Relaxed point defects in CaTi2Ta4N10 (Cm)

Each is one defect in a periodic cell, named by the atoms that it adds and removes. Nearby atoms may have rearranged, and its site needn't be the most stable one. Unless it was free, the lattice is the bulk crystal's, which may come from another functional.

One interstitial He atom (Ca2HeN20Ta8Ti4), relaxed in r2SCAN with the lattice free:
35
Lattice="5.0853 1.9745 -0.0001 5.0854 -5.9237 -0.0002 -0.1786 3.9489 -10.2594" pbc="T T T"
Ca 4.976 0.001 -10.179
N 7.509 -0.001 -10.205
N 2.417 1.975 -10.212
Ca 4.976 3.948 -10.191
Ti 7.122 1.975 -10.058
Ti 2.033 3.949 -10.074
N 5.459 -1.976 -8.868
N 5.465 1.976 -8.861
N 3.135 3.946 -8.451
N 3.141 0.003 -8.441
Ti 8.616 -0.008 -8.122
Ti 3.546 1.982 -8.116
Ta 6.333 -1.982 -7.076
Ta 6.346 1.981 -7.062
N 6.927 -0.003 -6.917
N 1.85 1.977 -6.909
N 4.502 -2.011 -6.42
N 4.509 2.01 -6.417
N 7.402 -1.974 -5.071
N 2.337 -0.001 -5.07
He 5.132 -0.002 -5.081
Ta 8.056 -0.016 -5.089
Ta 2.97 1.991 -5.087
N 4.518 -2.014 -3.756
N 4.525 2.015 -3.756
N 6.931 -0.003 -3.218
N 1.858 1.977 -3.223
Ta 6.316 -1.983 -3.085
Ta 1.244 0.008 -3.098
Ta 3.55 -1.979 -1.912
Ta 3.566 1.979 -1.913
N 8.264 -1.977 -1.673
N 3.188 0.002 -1.686
N 5.477 -1.976 -1.287
N 0.402 0.001 -1.29
